Relaxed crystal structures

Y4P3 (R-3m), relaxed in optB86b-vdW:
{"group": "R-3m", "cell": {"a": 3.974, "c": 37.71}, "sites": [["Y", "6c", 0, 0, 0.1258], ["Y", "6c", 0, 0, 0.3752], ["P", "3a", 0, 0, 0], ["P", "6c", 0, 0, 0.2466]]}

Pb4As3 (R-3m), relaxed in optB86b-vdW:
{"group": "R-3m", "cell": {"a": 4.234, "c": 38.559}, "sites": [["Pb", "6c", 0, 0, 0.1326], ["Pb", "6c", 0, 0, 0.29], ["As", "3a", 0, 0, 0], ["As", "6c", 0, 0, 0.4282]]}

Sr4Te3 (R-3m), relaxed in optB86b-vdW:
{"group": "R-3m", "cell": {"a": 4.627, "c": 45.516}, "sites": [["Sr", "6c", 0, 0, 0.1289], ["Sr", "6c", 0, 0, 0.3759], ["Te", "3a", 0, 0, 0], ["Te", "6c", 0, 0, 0.2476]]}

Sn4P3 (R-3m), relaxed in optB86b-vdW:
{"group": "R-3m", "cell": {"a": 3.991, "c": 35.552}, "sites": [["Sn", "6c", 0, 0, 0.1336], ["Sn", "6c", 0, 0, 0.2897], ["P", "3a", 0, 0, 0], ["P", "6c", 0, 0, 0.4286]]}

Y4Sb3 (R-3m), relaxed in LDA:
{"group": "R-3m", "cell": {"a": 4.432, "c": 35.084}, "sites": [["Y", "6c", 0, 0, 0.135], ["Y", "6c", 0, 0, 0.3787], ["Sb", "3a", 0, 0, 0], ["Sb", "6c", 0, 0, 0.2383]]}

Y4Sb3 (R-3m), no spin, relaxed in optB86b-vdW:
{"group": "R-3m", "cell": {"a": 4.343, "c": 39.388}, "sites": [["Y", "6c", 0, 0, 0.1318], ["Y", "6c", 0, 0, 0.3772], ["Sb", "3a", 0, 0, 0], ["Sb", "6c", 0, 0, 0.2434]]}
